Relaxed point defects in Hf5Zr4Pt18 (F-43m)

Each is one defect in a periodic cell, named by the atoms that it adds and removes. Nearby atoms may have rearranged, and its site needn't be the most stable one. Unless it was free, the lattice is the bulk crystal's, which may come from another functional.

One interstitial H atom (HHf5Pt18Zr4), relaxed in r2SCAN with the lattice free:
28
Lattice="6.1186 0 -6.1186 -6.1186 -6.1186 0 0 6.1186 -6.1186" pbc="T T T"
Pt 0.017 2.059 -10.191
Pt 4.07 6.112 -10.191
H 3.066 3.063 -9.187
Pt 0.007 0.003 -8.214
Pt 0.017 4.066 -8.183
Pt 2.062 6.112 -8.183
Zr 1.953 -1.943 -8.074
Zr -1.939 1.949 -8.074
Hf -1.904 -1.908 -8.039
Hf 1.918 1.915 -8.039
Pt 0.007 -2.082 -6.128
Pt -2.079 0.003 -6.128
Pt 2.093 0.003 -6.128
Pt -4.056 2.059 -6.118
Pt 0.007 2.089 -6.128
Pt 4.07 2.059 -6.138
Pt -2.049 4.066 -6.118
Pt 2.062 4.066 -6.138
Zr -1.939 -1.943 -4.182
Hf 1.918 -1.908 -4.217
Hf -1.904 1.915 -4.217
Zr 1.953 1.949 -4.182
Pt -4.056 0.014 -4.072
Pt -0.003 4.066 -4.072
Pt 0.007 0.003 -4.042
Pt -2.049 0.014 -2.065
Pt -0.003 2.059 -2.065
Hf 0.007 0.003 -0.009
